Relaxed crystal structures

CaSe (Fm-3m), relaxed in r2SCAN+rVV10:
{"group": "Fm-3m", "cell": {"a": 5.908}, "sites": [["Ca", "4a", 0, 0, 0], ["Se", "4b", 0.5, 0.5, 0.5]]}

Cu3AlSe4 (I-42m), relaxed in r2SCAN+rVV10:
{"group": "I-42m", "cell": {"a": 5.463, "c": 11.089}, "sites": [["Cu", "2a", 0, 0, 0], ["Cu", "4d", 0, 0.5, 0.25], ["Al", "2b", 0, 0, 0.5], ["Se", "8i", 0.2477, 0.2477, 0.1258]]}

MgZn3Se4 (I-42m), relaxed in r2SCAN+rVV10:
{"group": "I-42m", "cell": {"a": 5.715, "c": 11.418}, "sites": [["Mg", "2a", 0, 0, 0], ["Zn", "2b", 0, 0, 0.5], ["Zn", "4d", 0, 0.5, 0.25], ["Se", "8i", 0.2422, 0.2422, 0.3717]]}

BeSe (F-43m), relaxed in r2SCAN+rVV10:
{"group": "F-43m", "cell": {"a": 5.148}, "sites": [["Be", "4a", 0, 0, 0], ["Se", "4c", 0.25, 0.25, 0.25]]}

NaTl3Se4 (P2/c), relaxed in r2SCAN+rVV10:
{"group": "P2/c", "cell": {"a": 7.335, "b": 8.285, "c": 7.152, "beta": 108.9}, "sites": [["Na", "2e", 0, 0.1238, 0.25], ["Tl", "2e", 0, 0.6297, 0.25], ["Tl", "2f", 0.5, 0.3695, 0.25], ["Tl", "2f", 0.5, 0.8789, 0.25], ["Se", "4g", 0.2619, 0.1208, 0.0087], ["Se", "4g", 0.2689, 0.3711, 0.5016]]}

NaTl3Se4 (P4/mcc), relaxed in r2SCAN+rVV10:
{"group": "P4/mcc", "cell": {"a": 7.859, "c": 6.972}, "sites": [["Na", "2a", 0, 0, 0.25], ["Tl", "2c", 0.5, 0.5, 0.25], ["Tl", "4f", 0, 0.5, 0.25], ["Se", "8m", 0.1759, 0.3071, 0]]}

NaTl3Se4 (P4/mcc), relaxed in r2SCAN:
{"group": "P4/mcc", "cell": {"a": 7.965, "c": 7.029}, "sites": [["Na", "2a", 0, 0, 0.25], ["Tl", "2c", 0.5, 0.5, 0.25], ["Tl", "4f", 0, 0.5, 0.25], ["Se", "8m", 0.1734, 0.3103, 0]]}
